Relaxed structures from a DFT study of N on O's site in a stack of orthorhombic Hf0.5Zr0.5O2 between W(001) electrodes with 6.0 more O per nm²

They can include metastable forms and reference structures, such as a clean host or a free molecule. Learned potentials proposed many of the starting structures, and made any amorphous part.

A periodic cell (Hf30NO135W78Zr30), relaxed in r2SCAN:
274
Lattice="11.3919 0 0 0.3881 11.6729 0 0.3466 0.543 26.3883" pbc="T T T"
W 0.521 3.165 0.005
W 9.295 4.952 0.015
W 6.713 6.882 0.043
W 11.175 7.597 0.005
W 4.086 8.742 0.048
W 8.499 9.465 0.029
W 1.561 10.415 0.008
W 9.942 0.441 0.149
W 2.973 1.518 0.069
W 2.284 5.903 0.084
W 7.046 4.592 1.545
W 1.904 8.211 1.549
W 7.745 0.084 1.589
W 0.755 0.957 1.589
W 5.206 1.995 1.573
W 9.564 2.705 1.608
W 2.642 3.746 1.591
W 11.416 5.434 1.616
W 4.471 6.478 1.578
W 8.909 7.226 1.578
W 6.299 9.15 1.554
W 10.705 9.885 1.565
W 3.76 10.956 1.585
W 6.684 6.851 3.15
W 9.951 0.523 3.214
W 2.998 1.476 3.194
W 7.4 2.346 3.177
W 0.409 3.222 3.196
W 4.846 4.172 3.156
W 9.229 5.01 3.173
W 2.254 5.952 3.18
W 11.078 7.711 3.169
W 4.114 8.672 3.164
W 8.522 9.523 3.168
W 1.534 10.432 3.174
W 5.951 11.365 3.163
W 4.464 6.395 4.641
W 0.788 1.007 4.727
W 5.212 1.908 4.739
W 9.598 2.785 4.742
W 2.626 3.698 4.675
W 7.032 4.576 4.703
W 11.427 5.48 4.724
W 8.87 7.281 4.692
W 1.898 8.192 4.667
W 6.313 9.093 4.686
W 10.727 9.991 4.7
W 3.761 10.898 4.678
W 7.758 0.102 4.762
W 9.931 0.621 6.339
W 3.034 1.412 6.333
W 4.822 4.16 6.305
W 9.211 5.02 6.289
W 2.243 5.941 6.283
W 6.635 6.813 6.259
W 11.067 7.746 6.274
W 4.086 8.626 6.296
W 8.572 9.555 6.313
W 1.588 10.435 6.294
W 5.957 11.268 6.32
W 7.382 2.338 6.353
W 0.433 3.282 6.355
W 4.418 6.427 7.644
W 2.664 3.697 7.677
W 3.769 10.795 7.744
W 0.748 0.978 7.806
W 8.737 7.223 7.805
W 1.734 8.048 7.791
W 6.392 9.058 7.786
W 10.799 10.1 7.762
W 5.363 1.853 7.918
W 9.671 2.95 7.949
W 7.103 4.627 7.889
W 11.287 5.727 7.933
W 8.131 11.519 8.124
O 6.163 0.715 9.308
O 8.376 3.858 9.349
O 9.849 6.384 9.291
O 11.802 11.429 9.344
O 1.679 1.76 9.499
O 2.748 4.241 9.511
O 4.217 6.685 9.55
O 7.748 7.827 9.517
O 10.583 9.066 9.455
O 5.492 9.249 9.521
O 8.851 1.031 9.55
O 6.318 5.205 9.746
O 3.35 10.627 9.682
O 1.766 8.193 9.8
O 4.871 2.835 9.853
O 10.657 2.982 9.86
O 0.614 5.548 9.917
O 8.226 10.478 9.973
Zr 3.675 8.505 10.448
Zr 8.11 5.891 10.464
Zr 10.166 10.82 10.538
Zr 1.062 3.661 10.597
Zr 4.427 4.865 10.587
Zr 11.321 7.414 10.556
Zr 2.114 11.849 10.757
Zr 8.899 2.471 10.919
Zr 7.014 9.157 10.956
Zr 5.251 1.294 11.075
O 7.091 1.892 11.872
O 8.243 4.336 11.94
O 9.785 6.491 11.882
O 3.673 6.684 11.908
O 10.612 9.045 11.928
O 6.225 11.128 11.902
O 0.603 11.192 11.939
O 1.243 1.932 12.018
O 2.873 4.119 11.97
O 5.174 8.78 11.969
O 3.42 0.517 12.063
O 7.29 7.268 12.107
O 2.779 9.651 12.196
O 9.242 0.372 12.259
O 5.591 5.04 12.406
O 1.072 7.372 12.433
O 0.462 4.657 12.47
O 10.053 2.725 12.623
O 8.154 9.703 12.623
O 4.874 2.48 12.744
Hf 2.136 5.774 13.143
Hf 4.558 10.412 13.148
Hf 9.964 4.726 13.21
Hf 5.358 6.983 13.151
Hf 9.164 8.037 13.206
Hf 0.93 9.345 13.156
Hf 7.842 11.685 13.21
Hf 11.083 1.091 13.278
Hf 2.905 2.424 13.271
Hf 6.624 3.507 13.262
O 7.262 1.736 14.431
O 5.169 8.737 14.424
O 6.06 11.242 14.423
O 1.208 1.867 14.532
O 2.761 4.057 14.527
O 8.156 4.249 14.482
O 9.677 6.381 14.469
O 3.666 6.542 14.451
O 10.585 8.859 14.473
O 0.671 11.034 14.451
O 3.385 10.493 14.845
O 6.109 6.111 14.912
O 7.899 8.114 14.925
O 1.646 8.448 14.93
O 9.95 1.125 15.014
O 3.648 1.427 14.977
O 10.586 3.82 15.042
O 1.014 5.811 14.964
O 8.522 10.831 14.993
O 5.543 3.508 15.085
Zr 5.545 1.453 15.733
Zr 3.505 8.435 15.74
Zr 6.832 9.669 15.715
Zr 8.885 2.694 15.758
Zr 1.057 3.802 15.818
Zr 4.391 5.022 15.792
Zr 7.963 6.115 15.761
Zr 11.347 7.325 15.771
Zr 10.402 10.771 15.788
Zr 2.376 11.991 15.806
O 7.356 1.932 17.009
O 8.249 4.443 17.034
O 9.781 6.622 17.023
O 3.783 6.796 17.047
O 5.313 8.954 17
O 10.713 9.104 17.026
O 0.815 11.305 17.012
O 6.204 11.441 16.989
O 1.366 2.127 17.088
O 2.889 4.301 17.111
O 2.862 9.504 17.435
O 3.154 0.399 17.546
O 4.913 2.429 17.525
O 10.069 2.74 17.526
O 0.437 4.816 17.546
O 5.601 5.084 17.518
O 7.338 7.125 17.515
O 1.135 7.396 17.517
O 8.036 9.733 17.467
O 9.798 11.779 17.549
Hf 11.137 1.18 18.305
Hf 6.642 3.494 18.269
Hf 9.927 4.754 18.297
Hf 5.459 7.072 18.322
Hf 9.059 8.164 18.287
Hf 0.994 9.423 18.269
Hf 4.611 10.484 18.281
Hf 7.889 11.742 18.253
Hf 3.04 2.426 18.354
Hf 2.15 5.832 18.375
O 10.588 8.902 19.548
O 0.703 11.07 19.525
O 6.127 11.211 19.529
O 7.266 1.74 19.55
O 1.25 1.861 19.642
O 8.163 4.221 19.568
O 9.65 6.415 19.57
O 3.688 6.509 19.631
O 5.153 8.733 19.559
O 2.704 4.035 19.686
O 9.977 1.182 20.027
O 5.459 3.505 19.968
O 10.636 3.815 20.01
O 6.126 6.13 20.048
O 7.901 8.177 20.021
O 1.669 8.45 19.966
O 3.427 10.478 20.012
O 8.555 10.806 19.993
O 3.723 1.427 20.054
O 0.993 5.828 20.102
Zr 5.61 1.445 20.804
Zr 8.932 2.713 20.85
Zr 11.323 7.391 20.83
Zr 10.402 10.819 20.784
Zr 4.43 4.955 20.92
Zr 7.962 6.159 20.874
Zr 3.483 8.474 20.875
Zr 6.876 9.71 20.882
Zr 2.433 12.006 20.855
Zr 1.018 3.789 20.998
O 8.279 4.486 22.146
O 5.325 9.011 22.144
O 10.711 9.197 22.124
O 0.846 11.262 22.054
O 6.259 11.498 22.101
O 7.44 1.978 22.195
O 9.829 6.674 22.154
O 3.781 6.83 22.244
O 1.443 2.096 22.282
O 2.925 4.32 22.335
O 5.007 2.607 22.402
O 10.333 2.916 22.426
O 5.759 5.173 22.498
O 1.239 7.598 22.452
O 8.163 9.849 22.528
O 9.847 11.993 22.483
O 0.491 5.014 22.638
O 7.385 7.297 22.574
O 2.876 9.567 22.553
O 3.656 12.103 22.581
Hf 11.128 1.186 23.254
Hf 0.975 9.575 23.323
Hf 3.261 2.373 23.398
Hf 6.669 3.546 23.388
Hf 9.953 4.835 23.374
Hf 2.148 6.045 23.36
Hf 5.538 7.104 23.377
Hf 9.145 8.239 23.444
Hf 4.634 10.504 23.447
Hf 7.935 11.8 23.402
O 9.354 6.388 24.649
O 10.853 8.771 24.622
O 6.295 11.009 24.597
O 0.955 11.317 24.597
O 5.159 3.783 24.734
O 8.277 3.898 24.708
O 5.016 8.613 24.675
O 3.647 5.941 24.841
O 4.199 1.257 24.912
O 6.991 1.661 24.861
O 10.164 1.776 24.868
O 9.118 11.017 24.859
O 6.326 6.209 25.029
O 1.421 7.168 25.023
N 2.05 2.934 25.066
O 10.985 4.523 25.101
O 7.964 8.619 25.083
O 3.264 10.3 25.065
W 5.188 4.856 26.297
W 6.253 12.047 26.28
W 7.756 2.894 26.369

A periodic cell (Hf30NO135W78Zr30), relaxed in r2SCAN:
274
Lattice="11.3919 0 0 0.3881 11.6729 0 0.3466 0.543 26.3883" pbc="T T T"
W 0.414 3.277 0.039
W 9.326 4.952 0.011
W 6.753 6.745 0.024
W 11.233 7.731 0.008
W 8.542 9.314 0.035
O 4.4 0.659 0.115
W 2.326 6.017 0.064
W 4.17 8.721 0.061
W 10.083 0.491 0.214
W 4.545 6.435 1.548
W 0.883 0.988 1.566
W 5.326 1.942 1.588
W 9.67 2.734 1.647
W 2.714 3.79 1.602
W 7.129 4.564 1.575
W 11.514 5.474 1.589
W 8.989 7.181 1.605
W 2.001 8.23 1.555
W 6.409 9.094 1.555
W 10.791 9.921 1.592
W 3.907 10.981 1.55
W 7.942 0.131 1.696
W 6.758 6.833 3.15
W 3.094 1.492 3.161
W 7.493 2.345 3.201
W 0.495 3.248 3.201
W 4.929 4.161 3.151
W 9.314 5.012 3.189
W 2.333 5.976 3.191
W 11.162 7.727 3.188
W 4.203 8.683 3.155
W 8.626 9.51 3.179
W 1.649 10.464 3.161
W 6.072 11.345 3.152
W 10.082 0.549 3.263
W 4.541 6.388 4.633
W 0.898 1.021 4.726
W 5.301 1.899 4.732
W 2.713 3.703 4.675
W 7.114 4.575 4.718
W 11.51 5.492 4.724
W 8.95 7.278 4.706
W 1.992 8.213 4.662
W 6.4 9.084 4.685
W 10.825 10 4.716
W 3.864 10.907 4.663
W 7.858 0.099 4.801
W 9.692 2.791 4.77
W 3.12 1.419 6.323
W 4.901 4.164 6.301
W 9.288 5.029 6.302
W 2.319 5.955 6.292
W 6.71 6.812 6.257
W 11.153 7.751 6.291
W 4.173 8.626 6.285
W 8.657 9.556 6.319
W 1.678 10.442 6.295
W 6.04 11.274 6.31
W 10.02 0.629 6.359
W 7.459 2.342 6.366
W 0.508 3.288 6.364
W 4.492 6.423 7.642
W 2.735 3.709 7.675
W 0.851 1.01 7.803
W 8.802 7.234 7.805
W 1.818 8.079 7.786
W 6.464 9.069 7.792
W 10.879 10.118 7.768
W 3.844 10.768 7.752
W 5.411 1.859 7.908
W 7.155 4.642 7.882
W 11.352 5.72 7.931
W 9.731 2.958 7.961
W 8.168 11.519 8.128
O 6.192 0.713 9.307
O 9.889 6.388 9.295
O 11.853 11.431 9.345
O 8.423 3.873 9.354
O 1.74 1.77 9.509
O 2.786 4.263 9.506
O 4.26 6.705 9.546
O 7.772 7.844 9.505
O 10.615 9.081 9.46
O 5.519 9.273 9.507
O 8.88 1.036 9.555
O 6.346 5.208 9.737
O 3.383 10.639 9.692
O 4.902 2.846 9.844
O 1.789 8.202 9.804
O 10.688 2.969 9.878
O 0.657 5.562 9.928
O 8.255 10.484 9.987
Zr 8.135 5.904 10.449
Zr 3.692 8.518 10.431
Zr 11.34 7.427 10.547
Zr 10.195 10.834 10.53
Zr 1.092 3.669 10.582
Zr 4.452 4.881 10.576
Zr 2.12 11.844 10.752
Zr 8.905 2.485 10.911
Zr 7.023 9.17 10.948
Zr 5.253 1.3 11.058
O 7.094 1.896 11.861
O 8.24 4.347 11.932
O 9.792 6.499 11.878
O 3.673 6.688 11.898
O 10.603 9.053 11.929
O 6.223 11.135 11.89
O 0.603 11.197 11.944
O 1.236 1.934 12.014
O 2.878 4.12 11.959
O 5.175 8.793 11.961
O 3.42 0.529 12.069
O 7.291 7.278 12.101
O 2.772 9.664 12.199
O 9.244 0.367 12.27
O 5.589 5.051 12.409
O 1.07 7.386 12.438
O 0.461 4.655 12.471
O 10.035 2.732 12.636
O 8.134 9.71 12.642
O 4.875 2.477 12.746
Hf 2.13 5.779 13.127
Hf 5.349 6.997 13.139
Hf 4.545 10.425 13.135
Hf 6.621 3.513 13.247
Hf 9.959 4.737 13.2
Hf 9.154 8.045 13.195
Hf 0.919 9.357 13.153
Hf 7.835 11.694 13.197
Hf 11.071 1.1 13.271
Hf 2.899 2.428 13.258
O 7.255 1.749 14.419
O 3.645 6.565 14.438
O 5.155 8.753 14.416
O 6.042 11.264 14.406
O 1.189 1.89 14.527
O 2.752 4.071 14.51
O 8.137 4.269 14.469
O 9.665 6.394 14.458
O 10.565 8.88 14.47
O 0.664 11.049 14.457
O 3.371 10.506 14.85
O 6.078 6.129 14.916
O 7.883 8.123 14.928
O 1.617 8.464 14.938
O 9.938 1.132 15.022
O 3.615 1.44 14.984
O 0.999 5.821 14.96
O 8.492 10.848 15.006
O 5.532 3.52 15.088
O 10.557 3.834 15.052
Zr 5.522 1.458 15.708
Zr 8.856 2.7 15.742
Zr 7.94 6.125 15.739
Zr 3.482 8.448 15.725
Zr 6.8 9.681 15.699
Zr 1.945 0.329 15.797
Zr 1.04 3.807 15.796
Zr 4.362 5.033 15.772
Zr 11.32 7.335 15.758
Zr 10.379 10.782 15.783
O 7.319 1.927 16.989
O 8.201 4.446 17.009
O 9.742 6.626 17.005
O 3.74 6.803 17.028
O 5.275 8.957 16.99
O 10.665 9.11 17.023
O 0.776 11.313 17.02
O 6.155 11.444 16.963
O 1.312 2.135 17.085
O 2.851 4.301 17.086
O 2.819 9.501 17.443
O 4.87 2.418 17.525
O 10.005 2.739 17.544
O 0.394 4.812 17.535
O 5.544 5.094 17.526
O 7.298 7.115 17.518
O 1.083 7.408 17.518
O 7.979 9.737 17.475
O 3.097 0.406 17.553
O 9.76 11.769 17.568
Hf 6.594 3.497 18.232
Hf 7.84 11.743 18.239
Hf 11.08 1.184 18.325
Hf 2.987 2.426 18.342
Hf 9.877 4.763 18.269
Hf 2.104 5.838 18.341
Hf 5.412 7.082 18.307
Hf 9.013 8.165 18.27
Hf 0.945 9.438 18.266
Hf 4.555 10.493 18.262
O 7.23 1.763 19.523
O 8.09 4.261 19.531
O 9.608 6.429 19.543
O 5.101 8.753 19.537
O 10.521 8.929 19.546
O 0.659 11.081 19.535
O 6.07 11.233 19.483
O 1.194 1.871 19.642
O 2.656 4.058 19.649
O 3.625 6.543 19.603
O 5.407 3.517 19.945
O 10.546 3.831 20.008
O 7.849 8.18 20.013
O 1.597 8.473 19.975
O 3.39 10.508 20.043
O 8.475 10.826 20.018
O 9.922 1.182 20.079
O 3.638 1.451 20.083
O 0.934 5.843 20.069
O 6.041 6.154 20.083
Zr 5.55 1.471 20.75
Zr 8.827 2.748 20.834
Zr 7.915 6.154 20.849
Zr 11.255 7.397 20.811
Zr 6.78 9.695 20.833
Zr 10.342 10.812 20.782
Zr 0.944 3.821 20.94
Zr 4.376 4.981 20.874
Zr 3.422 8.482 20.864
Zr 2.364 12.017 20.897
O 6.138 11.474 22.005
O 8.17 4.487 22.097
O 9.738 6.656 22.115
O 5.243 8.966 22.104
O 10.613 9.181 22.137
O 0.756 11.262 22.06
O 7.333 1.985 22.173
O 1.32 2.131 22.249
O 3.676 6.831 22.214
O 2.827 4.347 22.25
O 4.927 2.557 22.376
O 10.191 2.885 22.445
O 1.122 7.59 22.451
O 8.033 9.829 22.546
O 11.8 5.004 22.601
O 5.574 5.095 22.576
O 7.286 7.237 22.587
O 2.775 9.568 22.565
O 9.748 11.894 22.568
O 3.176 0.502 22.723
Hf 11.012 1.173 23.26
Hf 3.117 2.547 23.271
Hf 9.846 4.818 23.336
Hf 7.771 11.79 23.274
Hf 2.053 6.07 23.36
Hf 5.416 7.046 23.4
Hf 9.042 8.198 23.41
Hf 0.872 9.571 23.366
Hf 4.554 10.474 23.396
Hf 6.498 3.489 23.497
O 6.065 11.198 24.516
O 8.297 3.878 24.58
O 9.348 6.391 24.641
O 0.951 11.318 24.576
O 4.69 3.413 24.745
O 5.03 8.611 24.655
O 10.646 8.93 24.7
O 6.918 1.753 24.796
O 3.627 6.018 24.763
O 10.049 1.674 24.897
N 1.998 3.17 24.956
O 6.324 6.053 24.989
O 1.428 7.348 24.975
O 10.955 4.528 25.058
O 7.942 8.573 25.082
O 3.361 10.406 25.107
O 8.492 11.184 25.081
W 3.305 2.555 26.244
W 6.874 11.971 26.234
W 7.815 3.014 26.295
W 5.333 4.742 26.308
W 1.933 10.908 26.385

A periodic cell (Hf30NO135W78Zr30), relaxed in r2SCAN:
274
Lattice="11.3919 0 0 0.3881 11.6729 0 0.3466 0.543 26.3883" pbc="T T T"
W 9.808 0.207 0.034
N 1.686 2.189 0.048
W 11.196 7.588 0.002
W 3.28 1.124 0.057
W 2.265 5.831 0.072
W 4.138 8.584 0.099
W 8.382 9.417 0.054
W 2.574 3.574 1.503
W 8.896 7.208 1.546
W 10.75 9.858 1.548
W 0.836 0.842 1.566
W 5.224 1.885 1.624
W 9.57 2.647 1.642
W 7.042 4.536 1.563
W 11.396 5.385 1.595
W 4.466 6.314 1.562
W 1.917 8.104 1.563
W 6.331 9.053 1.626
W 3.834 10.797 1.615
W 7.793 0.062 1.693
W 4.817 4.066 3.146
W 6.683 6.766 3.14
W 10.004 0.465 3.196
W 3.019 1.359 3.188
W 7.405 2.284 3.225
W 0.409 3.147 3.168
W 9.219 4.953 3.169
W 2.244 5.834 3.161
W 11.084 7.647 3.173
W 4.12 8.539 3.199
W 8.55 9.461 3.191
W 1.562 10.34 3.168
W 5.988 11.265 3.208
W 4.452 6.284 4.632
W 0.811 0.928 4.709
W 9.609 2.721 4.745
W 2.622 3.592 4.66
W 7.029 4.503 4.709
W 11.427 5.41 4.709
W 8.874 7.215 4.688
W 1.907 8.101 4.667
W 6.328 9.004 4.715
W 10.751 9.924 4.692
W 3.786 10.801 4.697
W 5.233 1.822 4.757
W 8.174 11.711 4.796
W 9.956 0.556 6.332
W 3.053 1.317 6.332
W 0.438 3.208 6.337
W 4.814 4.07 6.308
W 9.219 4.961 6.285
W 2.241 5.852 6.284
W 6.628 6.724 6.252
W 11.08 7.681 6.28
W 4.096 8.53 6.307
W 8.594 9.495 6.329
W 1.606 10.353 6.296
W 5.984 11.194 6.345
W 7.399 2.277 6.374
W 4.416 6.336 7.644
W 2.653 3.588 7.697
W 0.774 0.93 7.781
W 8.744 7.163 7.783
W 1.756 7.983 7.781
W 6.407 8.959 7.798
W 10.811 10.047 7.756
W 3.799 10.688 7.766
W 5.361 1.797 7.916
W 7.107 4.574 7.888
W 11.271 5.672 7.931
W 9.693 2.909 7.958
W 8.144 11.498 8.12
O 6.172 0.688 9.321
O 9.832 6.374 9.301
O 11.827 11.425 9.346
O 8.391 3.843 9.351
O 7.685 7.831 9.448
O 8.866 1.035 9.535
O 1.709 1.789 9.464
O 2.754 4.257 9.498
O 4.228 6.668 9.546
O 10.588 9.057 9.468
O 5.462 9.257 9.52
O 6.318 5.165 9.743
O 3.319 10.616 9.693
O 4.854 2.817 9.836
O 1.765 8.156 9.796
O 10.671 2.957 9.88
O 0.602 5.541 9.919
O 8.246 10.475 9.979
Zr 3.665 8.488 10.447
Zr 8.091 5.894 10.453
Zr 10.185 10.825 10.53
Zr 1.069 3.671 10.59
Zr 4.425 4.856 10.583
Zr 11.314 7.409 10.554
Zr 2.11 11.873 10.736
Zr 8.904 2.472 10.916
Zr 7.001 9.172 10.933
Zr 5.248 1.299 11.067
O 7.091 1.893 11.867
O 8.239 4.345 11.93
O 9.774 6.504 11.882
O 3.665 6.696 11.905
O 10.607 9.061 11.929
O 6.219 11.132 11.895
O 0.611 11.209 11.937
O 1.24 1.948 12.008
O 2.866 4.135 11.963
O 5.17 8.79 11.968
O 3.417 0.53 12.056
O 7.287 7.287 12.076
O 2.777 9.647 12.204
O 9.246 0.38 12.254
O 5.594 5.064 12.405
O 1.06 7.385 12.434
O 0.458 4.67 12.478
O 10.04 2.74 12.638
O 8.135 9.714 12.622
O 4.871 2.506 12.724
Hf 2.13 5.791 13.139
Hf 5.353 7.003 13.142
Hf 0.927 9.364 13.149
Hf 4.551 10.426 13.133
Hf 6.627 3.522 13.245
Hf 9.956 4.748 13.203
Hf 9.159 8.06 13.197
Hf 7.838 11.698 13.195
Hf 11.081 1.11 13.272
Hf 2.902 2.443 13.26
O 7.262 1.756 14.425
O 3.663 6.565 14.445
O 5.17 8.762 14.429
O 0.661 11.054 14.45
O 6.056 11.264 14.419
O 1.202 1.894 14.527
O 2.756 4.078 14.519
O 8.148 4.275 14.476
O 9.669 6.405 14.465
O 10.576 8.883 14.469
O 3.376 10.517 14.828
O 6.107 6.146 14.908
O 7.895 8.143 14.926
O 1.64 8.47 14.925
O 9.949 1.153 15.017
O 3.646 1.45 14.955
O 10.576 3.852 15.048
O 1.011 5.837 14.967
O 8.517 10.857 14.986
O 5.544 3.538 15.062
Zr 5.542 1.479 15.714
Zr 8.878 2.722 15.75
Zr 3.498 8.465 15.727
Zr 6.831 9.699 15.707
Zr 1.982 0.338 15.789
Zr 1.049 3.836 15.806
Zr 4.398 5.051 15.78
Zr 7.955 6.147 15.761
Zr 11.338 7.355 15.762
Zr 10.394 10.805 15.783
O 7.355 1.959 17.012
O 8.246 4.476 17.026
O 9.775 6.658 17.016
O 3.776 6.838 17.044
O 5.318 8.984 17.021
O 10.712 9.141 17.015
O 0.808 11.348 17.013
O 6.204 11.479 16.997
O 1.348 2.164 17.092
O 2.88 4.353 17.094
O 2.858 9.549 17.402
O 3.164 0.438 17.491
O 4.901 2.492 17.464
O 10.06 2.78 17.532
O 5.606 5.137 17.503
O 7.335 7.163 17.526
O 1.124 7.438 17.515
O 8.041 9.777 17.457
O 0.432 4.85 17.552
O 9.794 11.815 17.56
Hf 6.635 3.534 18.24
Hf 0.995 9.477 18.25
Hf 11.124 1.226 18.311
Hf 3.038 2.482 18.302
Hf 9.924 4.786 18.292
Hf 5.444 7.128 18.327
Hf 9.057 8.211 18.273
Hf 4.612 10.53 18.263
Hf 7.888 11.765 18.266
Hf 2.151 5.882 18.36
O 10.589 8.955 19.53
O 0.676 11.118 19.523
O 7.239 1.768 19.57
O 8.147 4.259 19.559
O 3.685 6.536 19.621
O 9.657 6.468 19.551
O 5.134 8.762 19.623
O 6.119 11.204 19.553
O 1.223 1.914 19.69
O 2.687 4.069 19.673
O 3.728 1.443 19.908
O 5.419 3.539 19.892
O 1.683 8.495 19.936
O 3.378 10.526 19.924
O 9.943 1.256 20.029
O 10.612 3.883 20.042
O 6.125 6.162 20.043
O 7.901 8.243 20.017
O 8.546 10.846 20.016
O 0.995 5.876 20.106
Zr 5.557 1.442 20.748
Zr 7.972 6.218 20.827
Zr 11.34 7.47 20.792
Zr 10.387 10.908 20.791
Zr 2.432 12.026 20.817
Zr 8.877 2.767 20.883
Zr 4.447 4.99 20.87
Zr 3.467 8.575 20.917
Zr 1.01 3.863 20.986
Zr 6.883 9.734 20.981
O 8.246 4.585 22.132
O 9.848 6.745 22.121
O 10.732 9.266 22.09
O 0.829 11.394 22.054
O 6.382 11.599 22.099
O 3.492 0.612 22.273
O 7.449 2.102 22.306
O 5.033 2.724 22.264
O 2.918 4.417 22.314
O 3.82 6.943 22.258
O 5.304 9.159 22.291
O 1.477 2.209 22.43
O 1.325 7.732 22.396
O 10.311 2.989 22.452
O 5.719 5.192 22.488
O 7.366 7.396 22.512
O 2.86 9.847 22.457
O 9.846 12.105 22.502
O 0.493 5.1 22.64
O 8.235 9.945 22.589
Hf 11.163 1.318 23.267
Hf 3.418 2.517 23.29
Hf 9.908 4.932 23.308
Hf 2.152 6.152 23.324
Hf 0.973 9.656 23.294
Hf 5.578 7.088 23.368
Hf 9.187 8.296 23.428
Hf 7.991 11.914 23.419
Hf 6.6 3.649 23.538
Hf 4.592 10.787 23.465
O 3.731 1.002 24.638
O 4.757 3.541 24.618
O 9.192 6.457 24.59
O 10.874 8.799 24.58
O 6.324 11.044 24.59
O 1.065 11.28 24.607
O 8.377 3.818 24.659
O 3.59 5.9 24.814
O 6.925 1.663 24.893
O 6.33 5.865 24.898
O 10.904 4.71 25.05
O 1.41 7.164 25.006
O 5.48 8.294 24.991
O 3.398 10.005 25.015
O 9.428 11.443 25.027
O 10.992 2.081 25.063
O 8.054 8.777 25.059
W 5.264 4.663 26.27
W 6.93 7.317 26.337
W 6.586 11.977 26.344
W 7.74 2.98 26.361
W 11.794 3.714 26.375
W 9.484 5.602 26.373
W 1.952 10.851 26.37
